Relaxed point defects in Ca3MgO4 (Cmmm)

Each is one defect in a periodic cell, named by the atoms that it adds and removes. Nearby atoms may have rearranged, and its site needn't be the most stable one. Unless it was free, the lattice is the bulk crystal's, which may come from another functional.

One interstitial Se atom (Ca27Mg9O36Se, charge -2), relaxed in r2SCAN:
73
Lattice="0 9.3293 -3.3015 0 0 -9.9046 -9.9036 4.6647 0" pbc="T T T"
Ca -0.052 9.22 -13.064
Ca -1.721 6.943 -11.56
O -8.403 9.314 -11.519
O -4.918 9.292 -11.485
Ca -8.299 11.632 -11.541
Ca -5.057 11.672 -11.52
O -1.856 9.327 -11.443
Mg -6.525 4.575 -9.95
Ca -3.284 4.631 -9.886
Mg -0.011 4.659 -9.878
O -6.626 6.906 -9.895
O -0.054 6.924 -9.895
O -3.345 7.059 -9.899
Ca -6.687 9.27 -9.912
Mg -3.352 9.29 -9.904
Ca -0.041 9.313 -9.897
O -6.68 11.682 -9.905
O -3.369 2.281 -9.774
O -0.046 2.657 -9.72
O -1.854 9.312 -8.353
O -5.141 4.623 -8.28
Ca -5.006 6.934 -8.261
Ca -8.286 6.972 -8.269
O -8.406 9.34 -8.254
O -4.917 9.303 -8.332
Ca -8.293 11.647 -8.259
Ca -5.05 11.681 -8.298
Ca -1.659 2.376 -8.209
O -8.21 4.637 -8.188
O -1.595 4.67 -8.199
Ca -1.717 6.954 -8.235
Mg -3.424 9.52 -7.062
O -3.377 6.795 -6.705
Ca -0.024 9.251 -6.713
O -6.619 11.671 -6.67
O -3.375 2.195 -6.609
O -0.006 2.36 -6.607
Ca -3.401 4.585 -6.613
Mg -0.03 4.632 -6.625
Mg -6.677 4.727 -6.585
O -6.634 6.888 -6.622
O -0.024 6.877 -6.613
Ca -6.733 9.31 -6.625
Ca -1.652 2.325 -4.983
O -1.656 4.543 -5.044
O -8.189 4.658 -5.01
O -5.14 4.651 -4.965
Ca -1.629 6.697 -4.957
Ca -8.248 7.011 -4.952
O -8.472 9.35 -5.003
Ca -8.222 11.69 -4.966
Ca -4.872 7.109 -4.948
Se -2.445 9.123 -4.944
O -5.383 9.339 -4.944
Ca -4.955 11.551 -4.948
O -0.021 2.644 -3.465
O -3.38 2.232 -3.424
Ca -3.325 4.554 -3.289
Mg -6.558 4.655 -3.343
O -0.022 6.832 -3.298
O -6.608 6.884 -3.314
Mg -9.884 9.302 -3.289
Ca -6.748 9.281 -3.278
O -3.348 6.769 -3.217
O -6.637 11.666 -3.245
Mg -3.418 9.547 -2.831
O -7.623 4.509 -1.684
Ca -4.994 6.888 -1.658
Ca -1.52 2.372 -1.636
O -4.873 4.57 -1.592
O -1.554 4.67 -1.619
O -9.896 5.506 -1.621
Ca -8.294 6.856 -1.646

One interstitial Se atom (Ca27Mg9O36Se), relaxed in r2SCAN:
73
Lattice="0 9.3293 -3.3015 0 0 -9.9046 -9.9036 4.6647 0" pbc="T T T"
Ca -1.656 7.023 -11.567
O -1.846 9.34 -11.563
O -8.383 9.373 -11.588
O -4.876 9.373 -11.591
Ca -8.285 11.687 -11.564
Ca -4.975 7.031 -11.548
Ca -3.203 4.678 -9.962
O -6.622 7.195 -10.001
O -3.307 2.266 -9.923
O -0.024 2.439 -9.925
O -0.029 6.915 -9.897
O -3.313 7.103 -9.931
Mg -9.901 9.326 -9.903
Mg -3.353 9.328 -9.932
Ca -0.143 9.335 -9.856
Ca -6.623 9.381 -9.905
O -6.622 11.668 -9.737
Ca -1.666 2.336 -8.261
Ca -4.959 2.36 -8.264
O -8.668 4.688 -8.252
O -4.583 4.688 -8.264
O -1.51 4.659 -8.256
Se -6.63 4.76 -8.254
Ca -8.258 7.032 -8.255
Ca -4.993 7.03 -8.259
Ca -1.709 6.979 -8.256
O -8.4 9.333 -8.235
O -4.825 9.332 -8.241
O -1.791 9.322 -8.216
Ca -8.359 11.588 -8.207
Ca -4.889 11.586 -8.207
O -3.313 2.248 -6.595
O -0.038 2.421 -6.59
Mg -0.016 4.611 -6.611
Ca -3.211 4.666 -6.557
O -0.073 6.917 -6.601
O -3.316 7.075 -6.59
Mg -3.288 9.273 -6.603
Ca -0.048 9.33 -6.604
Ca -6.615 9.387 -6.601
O -6.622 11.804 -6.602
O -6.622 7.211 -6.517
Mg -6.621 4.309 -5.956
Ca -8.269 7.015 -4.969
Ca -4.975 7.017 -4.968
O -1.794 9.333 -4.99
Ca -8.351 11.579 -4.998
Ca -4.891 11.579 -4.997
Ca -1.654 2.332 -4.937
O -8.198 4.637 -4.874
O -5.044 4.638 -4.873
O -1.544 4.664 -4.922
Ca -1.69 7.001 -4.945
O -8.414 9.321 -4.947
O -4.833 9.321 -4.937
O -6.621 11.622 -3.463
Ca -0.133 9.35 -3.356
O -3.276 2.272 -3.299
O -0.01 2.393 -3.302
Mg -6.622 4.691 -3.298
Ca -3.287 4.68 -3.3
Mg -0.014 4.674 -3.3
O -6.621 6.867 -3.307
O -0.025 6.942 -3.319
O -3.321 7.073 -3.298
Ca -6.63 9.3 -3.32
Mg -3.36 9.337 -3.284
Ca -1.648 2.343 -1.666
O -8.192 4.638 -1.734
O -5.048 4.639 -1.733
O -1.531 4.679 -1.688
Ca -8.265 7.033 -1.646
Mg -6.62 4.307 -0.646

One interstitial Se atom (Ca27Mg9O36Se, charge +2), loosely relaxed in r2SCAN:
73
Lattice="0 9.3293 -3.3015 0 0 -9.9046 -9.9036 4.6647 0" pbc="T T T"
Ca -4.962 11.643 -11.554
Ca -4.985 6.919 -11.494
Ca -1.622 6.92 -11.494
O -8.39 9.295 -11.531
O -4.851 9.276 -11.503
O -1.755 9.279 -11.505
Ca -8.248 11.64 -11.53
Mg -3.299 9.254 -10.017
O -3.304 2.032 -9.933
O -0.023 2.368 -9.885
Ca -9.806 4.63 -9.86
Mg -6.593 4.626 -9.889
Ca -3.299 4.646 -9.878
O -6.597 6.904 -9.864
O -0.014 6.912 -9.867
Mg -9.9 9.297 -9.902
Ca -6.64 9.314 -9.923
O -6.621 11.731 -9.929
O -3.305 7.051 -9.835
O -4.899 9.36 -8.382
O -1.713 9.363 -8.385
Ca -1.647 2.317 -8.253
Ca -8.254 6.982 -8.259
O -8.408 9.315 -8.293
Ca -8.27 11.647 -8.267
O -8.111 4.647 -8.249
O -4.998 4.661 -8.217
O -1.614 4.663 -8.203
Ca -4.981 6.999 -8.226
Ca -1.627 7.003 -8.226
Mg -3.305 9.889 -7.467
Ca -6.727 9.315 -6.674
O -3.303 2.236 -6.569
Ca -3.311 4.589 -6.563
Ca -9.872 4.657 -6.625
Mg -6.64 4.676 -6.641
O -6.595 6.891 -6.6
O 0 6.882 -6.598
O -9.878 7.079 -6.638
Mg -9.901 9.338 -6.648
O -6.622 11.737 -6.607
O -3.304 7.332 -6.325
Se -3.299 8.989 -5.313
Ca -5.077 2.437 -5.005
Ca -1.525 2.439 -5.01
O -8.123 4.651 -4.997
O -1.565 4.668 -4.96
Ca -8.248 6.99 -4.956
O -5.249 9.24 -4.997
O -1.354 9.243 -5.001
Ca -4.978 11.636 -4.968
O -5.049 4.665 -4.945
O -8.395 9.31 -4.945
Ca -8.24 11.633 -4.935
Ca -5.098 6.874 -4.823
Ca -1.503 6.877 -4.832
O -3.3 2.362 -3.418
Ca -9.782 4.647 -3.374
Ca -3.299 4.657 -3.266
O -9.89 7.067 -3.303
Ca -6.701 9.303 -3.251
O -6.588 11.706 -3.287
Mg -6.627 4.627 -3.225
O -6.651 6.865 -3.227
O -3.304 6.991 -3.171
Mg -9.862 9.283 -3.237
O -9.866 11.531 -3.233
Mg -3.303 9.234 -2.84
Ca -1.622 2.311 -1.665
O -8.106 4.63 -1.639
O -5.05 4.607 -1.602
O -1.552 4.609 -1.601
Ca -8.276 6.955 -1.61

One interstitial Se atom (Ca27Mg9O36Se, charge +4), loosely relaxed in r2SCAN:
73
Lattice="0 9.3293 -3.3015 0 0 -9.9046 -9.9036 4.6647 0" pbc="T T T"
Mg -3.302 9.933 -12.307
Ca -1.624 6.982 -11.558
O -8.39 9.302 -11.564
Ca -8.276 11.64 -11.575
O -4.915 9.336 -11.498
O -1.689 9.337 -11.498
Mg -6.633 4.664 -9.959
Mg -9.859 9.334 -9.961
O -3.302 2.325 -9.856
O -0.009 2.387 -9.932
Ca -9.828 4.64 -9.88
Ca -3.3 4.688 -9.905
O -6.59 6.89 -9.936
O -0.015 6.9 -9.931
O -3.303 7.092 -9.892
Ca -6.646 9.318 -9.925
O -6.643 11.74 -9.921
Mg -3.303 9.244 -9.786
O -8.133 4.639 -8.28
Ca -8.249 6.97 -8.297
Ca -5.033 6.973 -8.314
Ca -1.567 6.975 -8.314
O -8.377 9.305 -8.294
O -4.843 9.296 -8.305
O -1.76 9.298 -8.304
Ca -8.24 11.648 -8.283
Ca -5.013 11.638 -8.3
Ca -5.093 2.454 -8.23
Ca -1.513 2.454 -8.233
O -5.012 4.709 -8.207
O -1.594 4.71 -8.2
Mg -3.301 9.534 -7.085
O -3.303 2.139 -6.694
Mg -6.689 4.62 -6.669
O -6.638 6.888 -6.665
Mg -9.836 9.282 -6.677
Ca -6.693 9.3 -6.665
O -9.865 11.547 -6.663
Ca -3.306 4.451 -6.611
Ca -9.862 4.66 -6.622
O -9.867 7.081 -6.617
O -6.583 11.696 -6.609
O -3.306 7.729 -6.062
Ca -1.598 2.31 -4.998
O -4.997 4.574 -4.983
O -1.609 4.573 -4.986
O -8.12 4.657 -4.974
Ca -5.243 6.73 -4.998
Ca -1.369 6.728 -5.004
Ca -8.293 6.998 -4.959
O -5.006 9.208 -4.994
O -1.602 9.207 -5.004
O -8.368 9.314 -4.963
Ca -8.207 11.634 -4.963
Se -3.303 8.673 -4.503
O -3.305 7.07 -3.57
Ca -9.809 4.634 -3.36
O -3.303 2.148 -3.321
O -0.021 2.367 -3.303
Ca -3.303 4.541 -3.336
Mg -6.628 4.583 -3.253
O -6.614 6.905 -3.29
O -0.001 6.897 -3.299
Ca -6.689 9.311 -3.269
O -6.596 11.723 -3.32
Mg -9.884 9.249 -3.244
O -8.137 4.631 -1.666
O -5.024 4.657 -1.693
O -1.585 4.659 -1.694
Ca -8.264 6.962 -1.662
Ca -4.986 6.98 -1.656
Ca -4.971 2.346 -1.647
Ca -1.629 2.347 -1.648

One interstitial Se atom (Ca27Mg9O36Se, charge -1, atomic moments summing to 0.8 μB), relaxed in r2SCAN:
73
Lattice="0 9.3293 -3.3015 0 0 -9.9046 -9.9036 4.6647 0" pbc="T T T"
Ca -9.885 13.857 -13.02
Ca -1.723 6.953 -11.556
O -8.396 9.299 -11.534
O -4.912 9.302 -11.491
O -1.836 9.325 -11.463
Ca -8.28 11.611 -11.533
Ca -5.049 11.677 -11.524
Mg -6.552 4.599 -9.962
Ca -3.318 4.652 -9.887
Mg -0.011 4.661 -9.868
O -6.647 6.889 -9.909
O -0.043 6.922 -9.896
O -3.353 7.064 -9.901
Ca -6.681 9.26 -9.918
Mg -3.348 9.302 -9.904
Ca -0.037 9.311 -9.898
O -6.666 11.678 -9.904
O -3.365 2.283 -9.799
O -0.022 2.631 -9.764
O -5.126 4.632 -8.279
Ca -5.01 6.941 -8.261
Ca -8.277 6.979 -8.258
O -4.912 9.307 -8.327
O -1.835 9.306 -8.339
Ca -8.274 11.627 -8.265
Ca -5.039 11.68 -8.293
Ca -1.656 2.367 -8.225
O -8.185 4.633 -8.179
O -1.591 4.665 -8.218
Ca -1.714 6.95 -8.245
O -8.388 9.329 -8.24
Mg -3.428 9.486 -7.041
Ca -9.87 13.876 -6.77
O -3.369 6.857 -6.677
O -3.363 2.203 -6.61
O -0.008 2.363 -6.608
Ca -3.385 4.598 -6.618
Mg -0.017 4.619 -6.63
Mg -6.673 4.709 -6.589
O -6.63 6.896 -6.615
O -0.018 6.87 -6.619
Ca -6.692 9.311 -6.608
O -6.618 11.691 -6.642
Ca -1.653 2.32 -4.973
O -1.64 4.54 -5.036
O -8.168 4.649 -5.012
O -5.13 4.65 -4.96
Ca -1.617 6.686 -4.956
Ca -8.254 7.006 -4.954
Ca -4.917 7.044 -4.95
O -8.43 9.341 -4.992
Ca -8.234 11.667 -4.961
Se -2.311 9.172 -4.943
O -5.231 9.315 -4.938
Ca -4.96 11.569 -4.946
O -3.372 2.238 -3.4
O -0.007 2.621 -3.427
Mg -6.576 4.648 -3.303
Ca -3.35 4.587 -3.304
O -0.014 6.839 -3.29
O -6.638 6.881 -3.296
Mg -9.863 9.299 -3.28
Ca -6.714 9.273 -3.286
O -6.636 11.68 -3.267
O -3.356 6.838 -3.243
Mg -3.425 9.517 -2.855
O -7.787 4.556 -1.669
Ca -5.012 6.914 -1.658
O -0.255 0.753 -1.635
Ca -1.594 2.456 -1.641
O -4.95 4.589 -1.614
O -1.577 4.696 -1.626
Ca -8.379 6.841 -1.644

One interstitial Se atom (Ca27Mg9O36Se, charge +1, atomic moments summing to 0.8 μB), loosely relaxed in r2SCAN:
73
Lattice="0 9.3293 -3.3015 0 0 -9.9046 -9.9036 4.6647 0" pbc="T T T"
Ca -4.97 7.02 -11.55
Ca -1.668 7.017 -11.565
O -1.83 9.337 -11.561
O -8.37 9.35 -11.571
O -4.884 9.351 -11.574
Ca -8.314 11.638 -11.565
Ca -4.932 11.64 -11.567
Ca -3.207 4.676 -9.968
O -3.314 2.264 -9.919
O -0.025 2.435 -9.919
Mg -0.016 4.668 -9.91
O -0.025 6.921 -9.903
O -6.622 7.123 -9.926
O -3.315 7.096 -9.925
Mg -3.328 9.332 -9.925
Ca -0.138 9.338 -9.852
Ca -6.624 9.378 -9.902
O -6.622 11.731 -9.81
Ca -1.669 2.333 -8.261
O -8.607 4.689 -8.255
O -4.64 4.688 -8.264
O -1.524 4.658 -8.258
Se -6.624 4.762 -8.272
Ca -1.693 6.979 -8.259
Ca -8.314 7.075 -8.25
Ca -4.932 7.076 -8.251
O -4.843 9.344 -8.251
O -8.39 9.344 -8.243
O -1.795 9.321 -8.223
Ca -8.347 11.602 -8.212
Ca -4.899 11.602 -8.211
O -3.316 2.253 -6.6
O -0.037 2.424 -6.593
Mg -0.033 4.634 -6.601
Ca -3.212 4.668 -6.553
O -0.066 6.908 -6.603
O -6.622 7.12 -6.569
O -3.311 7.081 -6.591
Mg -3.283 9.297 -6.597
Ca -0.046 9.33 -6.605
Ca -6.616 9.373 -6.597
O -6.624 11.779 -6.603
Mg -6.62 4.373 -5.957
Ca -8.28 7.013 -4.96
Ca -4.966 7.015 -4.958
O -8.391 9.317 -4.951
O -1.799 9.33 -4.984
Ca -8.349 11.58 -4.997
Ca -4.897 11.58 -4.998
Ca -1.655 2.33 -4.941
O -8.194 4.646 -4.871
O -5.047 4.648 -4.869
O -1.543 4.663 -4.925
Ca -1.687 6.998 -4.943
O -4.855 9.317 -4.939
Ca -0.131 9.348 -3.362
O -6.622 11.677 -3.411
O -3.281 2.261 -3.301
O -0.011 2.403 -3.299
Mg -6.62 4.698 -3.304
Ca -3.289 4.677 -3.299
Mg -0.026 4.656 -3.303
O -6.623 6.885 -3.302
O -0.024 6.939 -3.313
O -3.323 7.079 -3.296
Ca -6.629 9.302 -3.314
Mg -3.342 9.322 -3.295
Ca -1.651 2.339 -1.661
O -8.193 4.641 -1.74
O -5.049 4.641 -1.738
O -1.529 4.676 -1.682
Ca -8.273 7.021 -1.645
Mg -6.622 4.322 -0.667

One interstitial Se atom (Ca27Mg9O36Se, charge +3, atomic moments summing to 0.8 μB), loosely relaxed in r2SCAN:
73
Lattice="0 9.3293 -3.3015 0 0 -9.9046 -9.9036 4.6647 0" pbc="T T T"
O -4.837 9.286 -11.561
O -1.762 9.287 -11.563
Ca -4.985 6.936 -11.517
Ca -1.622 6.937 -11.52
O -8.374 9.302 -11.527
Ca -8.249 11.647 -11.525
Ca -4.964 11.637 -11.519
Mg -3.299 9.18 -10.194
O -3.304 2.136 -9.879
O -0.027 2.36 -9.872
Mg -6.598 4.637 -9.87
Ca -3.302 4.644 -9.86
Mg -0.001 4.647 -9.882
O -6.599 6.895 -9.875
O -0.01 6.897 -9.88
O -3.304 7.094 -9.881
Ca -6.646 9.315 -9.904
O -6.64 11.747 -9.915
Ca -9.824 4.64 -9.835
Ca -4.991 6.986 -8.258
Ca -1.621 6.986 -8.261
O -4.994 9.342 -8.295
O -1.616 9.341 -8.305
Ca -1.638 2.309 -8.222
O -5.006 4.645 -8.196
O -1.603 4.646 -8.191
O -8.118 4.657 -8.243
Ca -8.246 6.994 -8.245
O -8.393 9.328 -8.249
Ca -8.292 11.656 -8.24
Mg -3.305 10.115 -7.84
Mg -9.887 9.338 -6.653
Ca -9.86 4.652 -6.609
Mg -6.636 4.675 -6.645
O -6.578 6.914 -6.575
O -0.025 6.908 -6.57
O -9.862 7.085 -6.621
Ca -6.694 9.316 -6.626
O -6.634 11.728 -6.552
Ca -3.305 4.562 -6.549
O -3.304 7.049 -6.496
O -3.302 2.019 -6.397
Se -3.305 8.796 -5.761
Ca -5.176 2.476 -4.956
Ca -1.432 2.473 -4.96
O -8.141 4.654 -4.935
O -5.03 4.659 -4.943
O -1.563 4.658 -4.945
Ca -8.236 6.982 -4.931
O -8.337 9.305 -4.912
O -4.921 9.274 -4.905
O -1.69 9.275 -4.897
Ca -8.241 11.628 -4.909
Ca -5.086 6.836 -4.821
Ca -1.516 6.837 -4.824
O -3.303 2.34 -3.365
Ca -9.829 4.648 -3.322
Ca -3.303 4.659 -3.269
O -3.304 7.095 -3.275
O -6.576 11.69 -3.269
Mg -6.671 4.638 -3.185
O -6.639 6.876 -3.234
O -9.885 7.058 -3.247
Mg -9.839 9.296 -3.188
Ca -6.675 9.302 -3.229
O -9.874 11.547 -3.24
Mg -3.298 9.3 -3.016
Ca -4.964 2.357 -1.63
Ca -1.644 2.358 -1.629
O -8.16 4.631 -1.616
O -5.054 4.634 -1.609
O -1.558 4.635 -1.613
Ca -8.267 6.963 -1.594
